Relaxed structures from a DFT study of a free-standing 0.82 nm diameter [110] nanowire of WSi2 (I4/mmm); 18 atoms per repeat

They can include metastable forms, forms that only their symmetry keeps from distorting, and reference structures, such as a clean host or a free molecule. Many lattices were held, and may come from another functional.

A wire (12 Si and 6 W atoms), relaxed in PBEsol:
18
Lattice="4.5451 0 0 0 18.9 0 0 -9.45 16.3679" pbc="T F F"
Si 0 4.725 5.004
Si 2.273 2.021 5.349
Si 2.273 7.429 5.349
W 0 2.617 6.226
W 0 6.833 6.226
W 2.273 4.725 6.274
Si 2.273 2.432 7.621
Si 0 4.725 7.568
Si 2.273 7.018 7.621
Si 0 2.432 8.747
Si 0 7.018 8.747
Si 2.273 4.725 8.8
W 2.273 2.617 10.142
W 0 4.725 10.093
W 2.273 6.833 10.142
Si 0 2.021 11.019
Si 0 7.429 11.019
Si 2.273 4.725 11.364

A wire (12 Si and 6 W atoms), relaxed in r2SCAN:
18
Lattice="4.5451 0 0 0 18.9 0 0 -9.45 16.3679" pbc="T F F"
Si 0 4.725 5.02
Si 2.273 1.981 5.365
Si 2.273 7.469 5.365
W 0 2.606 6.23
W 0 6.844 6.23
W 2.273 4.725 6.28
Si 2.273 2.432 7.625
Si 0 4.725 7.571
Si 2.273 7.018 7.625
Si 0 2.432 8.743
Si 0 7.018 8.743
Si 2.273 4.725 8.797
W 2.273 2.606 10.138
W 0 4.725 10.088
W 2.273 6.844 10.138
Si 0 1.981 11.003
Si 0 7.469 11.003
Si 2.273 4.725 11.348
